Relaxed structures: β-Ga2O3/β-AlIn0.5Ga0.5O3 on β-In0.25Ga1.75O3(001)

Each layer is strained to the substrate's lattice, and an alloy is one ordered cell. In a superlattice, the layers' middles were held while the interfaces relaxed.

A superlattice of the two layers (Al10Ga25In5O60), relaxed in r2SCAN:
100
Lattice="12.436 0 0 0 3.086 0 5.7495 0 28.1809" pbc="T T T"
O 8.176 1.543 0.49
O 1.721 0 0.654
Ga 4.759 1.543 1.091
Al 11.142 0 1.227
O 12.02 1.543 1.426
O 5.698 0 1.48
Al 1.415 1.543 1.744
In 7.857 0 1.838
O 3.309 1.543 2.271
O 9.935 0 2.573
O 1.218 0 3.124
O 7.857 1.543 3.391
In 3.32 0 3.793
Al 9.738 1.543 4.006
O 5.431 0 4.235
O 11.587 1.543 4.239
Al 12.454 0 4.481
Ga 6.391 1.543 4.543
O 9.494 0 5.128
O 2.915 1.543 5.119
O 12.827 0 6.235
O 6.97 1.543 6.244
Ga 3.494 1.543 6.82
Al 9.867 0 6.882
O 4.458 0 7.148
O 10.73 1.543 7.109
Al 12.565 1.543 7.35
In 6.599 0 7.575
O 2.017 1.543 7.945
O 8.676 0 8.261
O 12.369 0 8.783
O 6.593 1.543 9.1
In 2.01 0 9.47
Al 8.481 1.543 9.694
O 4.152 0 9.896
O 10.316 1.543 9.935
Al 11.19 0 10.167
Ga 5.109 1.543 10.213
O 8.239 0 10.812
O 14.024 1.543 10.799
O 11.592 0 11.928
O 5.695 1.543 11.905
Ga 14.575 1.543 12.523
Al 8.615 0 12.555
O 3.122 0 12.755
O 9.494 1.543 12.834
Al 11.363 1.543 13.057
In 5.218 0 13.2
O 7.332 0 13.849
O 13.195 1.543 13.761
O 11.244 0 14.471
O 5.098 1.543 14.708
Ga 13.117 0 15.183
Ga 7.103 1.543 15.265
O 15.088 0 15.494
O 8.995 1.543 15.604
Ga 9.964 0 15.831
Ga 3.621 1.543 15.855
O 6.745 0 16.394
O 12.871 1.543 16.364
O 10.426 0 17.611
O 4.147 1.543 17.603
Ga 13.368 1.543 18.149
Ga 7.171 0 18.172
O 14.366 0 18.445
O 8.148 1.543 18.445
Ga 3.865 0 18.751
Ga 10.083 1.543 18.751
O 5.773 0 19.427
O 11.991 1.543 19.427
O 9.923 0 20.162
O 16.141 1.543 20.162
Ga 11.831 0 20.838
Ga 5.613 1.543 20.838
O 13.767 0 21.145
O 7.549 1.543 21.145
Ga 8.532 0 21.42
Ga 14.75 1.543 21.42
O 5.297 0 21.985
O 11.515 1.543 21.985
O 9 0 23.195
O 15.218 1.543 23.195
Ga 5.765 0 23.76
Ga 11.983 1.543 23.76
O 6.747 1.543 24.013
O 12.972 0 24.054
Ga 14.934 0 24.349
Ga 8.661 1.543 24.332
O 16.818 0 25.041
O 10.581 1.543 24.996
O 8.504 0 25.742
O 14.764 1.543 25.763
Ga 10.406 0 26.376
Ga 16.661 1.543 26.504
O 12.329 0 26.736
O 6.165 1.543 26.71
Ga 7.127 0 27.031
Ga 13.331 1.543 26.953
O 10.064 1.543 27.516
O 16.421 0 27.682
